Relaxed structures: InAs/In0.8125Al0.1875As on In0.75Al0.25As(001)

Each layer is strained to the substrate's lattice, and an alloy is one quasirandom cell.

A superlattice of the two layers (Al5As48In43), relaxed in r2SCAN:
96
Lattice="8.4584 0 0 0 8.4584 0 0 0 36.7074" pbc="T T T"
In 8.436 8.43 0.744
In 4.25 4.257 0.798
In 8.435 4.255 0.786
In 4.25 8.431 0.791
As 2.11 4.251 2.318
As 2.102 8.433 2.301
As 6.356 8.452 2.348
As 6.347 4.234 2.365
In 2.111 2.109 3.849
In 6.348 2.109 3.897
In 2.11 6.347 3.894
In 6.348 6.348 3.91
As 0.013 2.113 5.435
As 4.216 2.112 5.429
As 4.225 6.345 5.448
As 0.005 6.344 5.456
In 0.004 0.004 6.998
In 4.225 0.004 6.995
In 0.004 4.224 6.997
In 4.226 4.224 6.994
As 6.344 0.001 8.546
As 6.345 4.227 8.549
As 2.115 0 8.552
As 2.114 4.228 8.555
In 2.112 2.112 10.105
In 6.347 2.112 10.104
In 2.112 6.346 10.106
In 6.347 6.346 10.105
As 4.229 2.112 11.649
As 0.001 2.103 11.663
As 4.228 6.346 11.655
As 0.002 6.355 11.669
In 0.005 0.004 13.245
In 4.225 0.004 13.207
In 0.005 4.225 13.202
In 4.225 4.225 13.2
As 6.344 4.224 14.74
As 2.136 0.014 14.796
As 6.324 0.005 14.776
As 2.116 4.215 14.76
In 6.324 2.131 16.316
In 2.137 6.329 16.31
In 6.323 6.328 16.3
In 2.139 2.131 16.363
As 8.454 6.359 17.815
As 8.437 2.101 17.863
As 4.256 2.217 17.944
As 4.235 6.24 17.895
Al 4.252 4.252 19.357
In 8.431 4.251 19.36
In 4.253 8.437 19.357
In 8.428 8.437 19.41
As 2.215 4.234 20.747
As 6.238 4.335 20.849
As 2.134 0 20.883
As 6.314 8.354 20.983
In 2.159 2.16 22.355
In 6.304 2.154 22.357
In 2.153 6.303 22.363
Al 6.304 6.305 22.368
As 0.004 2.122 23.838
As 8.359 6.327 23.752
As 4.329 6.239 23.874
As 4.23 2.217 23.962
In 8.441 8.433 25.35
Al 4.246 4.247 25.352
In 8.445 4.246 25.353
In 4.243 8.437 25.354
As 2.22 4.243 26.771
As 6.24 4.229 26.796
As 6.333 0 26.918
As 2.123 8.452 26.892
In 2.159 2.158 28.401
In 6.305 2.157 28.406
In 2.158 6.306 28.396
In 6.302 6.303 28.401
As 8.452 2.136 29.904
As 0 6.321 29.876
As 4.242 2.221 30.036
As 4.23 6.24 30.012
In 8.433 8.442 31.415
Al 4.246 4.247 31.464
In 8.437 4.244 31.459
In 4.248 8.446 31.457
As 2.1 0.003 32.94
As 2.214 4.231 32.861
As 6.241 4.329 32.948
As 6.352 8.36 33.028
In 2.132 2.139 34.443
In 6.326 2.135 34.437
In 2.13 6.324 34.445
Al 6.326 6.325 34.433
As 4.335 6.343 35.898
As 8.352 6.319 35.861
As 4.231 2.116 36.001
As 8.457 2.134 35.962
